Relaxed crystal structures

Ag3BiS3 (R3c), relaxed in HSE06:
{"group": "R3c", "cell": {"a": 11.299, "c": 8.998}, "sites": [["Ag", "18b", 0.028, 0.3951, 0], ["Bi", "6a", 0, 0, 0.1386], ["S", "18b", 0.2255, 0.1155, 0.4937]]}

Ag2BiF5 (Pnma), relaxed in HSE06:
{"group": "Pnma", "cell": {"a": 11.587, "b": 7.528, "c": 5.969}, "sites": [["Ag", "8d", 0.6845, 0.5105, 0.5215], ["Bi", "4c", 0.539, 0.25, 0.0609], ["F", "4c", 0.4455, 0.25, 0.3928], ["F", "4c", 0.6952, 0.25, 0.2764], ["F", "4c", 0.6743, 0.25, 0.7926], ["F", "8d", 0.5978, 0.5395, 0.1107]]}

Ag3BiCl6 (R-3), relaxed in HSE06:
{"group": "R-3", "cell": {"a": 7.009, "c": 18.986}, "sites": [["Bi", "3a", 0, 0, 0], ["Ag", "3b", 0, 0, 0.5], ["Ag", "6c", 0, 0, 0.3012], ["Cl", "18f", 0.3121, -0.0266, 0.0781]]}

Ag2BiIF4 (P4/mmm), relaxed in HSE06:
{"group": "P4/mmm", "cell": {"a": 3.975, "c": 8.954}, "sites": [["Bi", "1a", 0, 0, 0], ["F", "4i", 0, 0.5, 0.1462], ["Ag", "2h", 0.5, 0.5, 0.3379], ["I", "1b", 0, 0, 0.5]]}

Ag2BiBrF4 (C2/m), relaxed in HSE06:
{"group": "C2/m", "cell": {"a": 7.84, "b": 7.836, "c": 8.978, "beta": 94.41}, "sites": [["Ag", "4i", 0.2098, 0, 0.6548], ["Ag", "4i", 0.2803, 0, 0.346], ["Bi", "4g", 0, 0.2506, 0], ["Br", "4h", 0, 0.2533, 0.5], ["F", "4i", 0.0617, 0, 0.1452], ["F", "4i", 0.4629, 0, 0.1403], ["F", "8j", 0.2388, 0.2006, 0.858]]}

Ag2BiIF4 (Pnma), relaxed in HSE06:
{"group": "Pnma", "cell": {"a": 21.949, "b": 7.295, "c": 4.588}, "sites": [["Ag", "8d", 0.6683, 0.5476, 0.9569], ["Bi", "4c", 0.5273, 0.25, -0.0695], ["F", "4c", 0.5388, 0.25, 0.3877], ["I", "4c", 0.7861, 0.25, -0.045], ["F", "4c", 0.6287, 0.25, 0.9214], ["F", "8d", 0.558, 0.5503, -0.0335]]}

Ag2BiF5 (Pnma), relaxed in HSE06:
{"group": "Pnma", "cell": {"a": 18.793, "b": 7.18, "c": 3.722}, "sites": [["Ag", "8d", 0.6809, 0.4919, 1.047], ["Bi", "4c", 0.4939, 0.25, -0.3033], ["F", "4c", 0.5751, 0.25, 0.246], ["F", "4c", 0.8714, 0.25, -0.2363], ["F", "4c", 0.7188, 0.25, 0.7309], ["F", "8d", 0.5479, 0.5528, -0.2579]]}

Ag2BiBr2F3 (P-1), relaxed in HSE06:
{"group": "P-1", "cell": {"a": 4.517, "b": 7.528, "c": 12.242, "alpha": 92.58, "beta": 89.44, "gamma": 90.01}, "sites": [["Bi", "2i", 0.9878, 0.2487, 0.0368], ["F", "2i", 1.008, 0.5763, 0.0976], ["F", "2i", 1.0098, 0.9429, 0.0971], ["F", "2i", 0.4782, 0.2481, 0.0248], ["Br", "2i", 0.0047, 0.2996, 0.3109], ["Br", "2i", 0.504, 0.8132, 0.3738], ["Ag", "2i", 0.0059, 0.6565, 0.3072], ["Ag", "2i", 0.5023, 0.185, 0.4022]]}

Ag2BiCl2F3 (P-1), relaxed in HSE06:
{"group": "P-1", "cell": {"a": 4.487, "b": 7.389, "c": 11.546, "alpha": 93.31, "beta": 89.96, "gamma": 89.86}, "sites": [["Bi", "2i", 0.9752, 0.2503, 0.0424], ["F", "2i", 0.0239, 0.5767, 0.1032], ["F", "2i", 0.0236, 0.9449, 0.1031], ["F", "2i", 0.4625, 0.2489, 0.0272], ["Cl", "2i", -0.0049, 0.3041, 0.3197], ["Cl", "2i", 0.506, 0.809, 0.3783], ["Ag", "2i", 0.0073, 0.6611, 0.3222], ["Ag", "2i", 0.4949, 0.1707, 0.3874]]}

Ag2BiBr2F3 (C2/m), relaxed in HSE06:
{"group": "C2/m", "cell": {"a": 23.181, "b": 4.504, "c": 7.921, "beta": 100.07}, "sites": [["Ag", "4i", 0.2374, 0, 0.3742], ["Ag", "4i", 0.2418, 0, 0.8653], ["Bi", "4i", 0.0124, 0, 0.7564], ["Br", "4i", 0.3261, 0, 0.1651], ["Br", "4i", 0.3273, 0, 0.6628], ["F", "4i", 0.0527, 0, 0.0951], ["F", "4i", 0.0527, 0, 0.4587], ["F", "4i", 0.4947, 0, 0.2473]]}

Ag2BiBrClF3 (P-1), relaxed in HSE06:
{"group": "P-1", "cell": {"a": 4.5, "b": 7.448, "c": 11.904, "alpha": 91.45, "beta": 89.94, "gamma": 89.93}, "sites": [["Bi", "2i", 0.9846, 0.2477, 0.0401], ["F", "2i", 0.0143, 0.5724, 0.1], ["F", "2i", 0.0152, 0.9397, 0.0998], ["F", "2i", 0.4748, 0.2471, 0.0272], ["Cl", "2i", -0.0026, 0.2893, 0.3081], ["Br", "2i", 0.5044, 0.7984, 0.3806], ["Ag", "2i", 0.0054, 0.6397, 0.3128], ["Ag", "2i", 0.4972, 0.1718, 0.3868]]}

Ag2BiIClF3 (P-1), relaxed in HSE06:
{"group": "P-1", "cell": {"a": 4.539, "b": 7.505, "c": 12.241, "alpha": 89.15, "beta": 89.52, "gamma": 89.93}, "sites": [["Bi", "2i", 0.9793, 0.2448, 0.0373], ["F", "2i", 0.0166, 0.5659, 0.0978], ["F", "2i", 0.0192, 0.9348, 0.097], ["F", "2i", 0.4603, 0.2454, 0.0258], ["Cl", "2i", 0.0027, 0.2663, 0.296], ["I", "2i", 0.5069, 0.7771, 0.385], ["Ag", "2i", 0.0097, 0.6102, 0.306], ["Ag", "2i", 0.5008, 0.162, 0.3833]]}
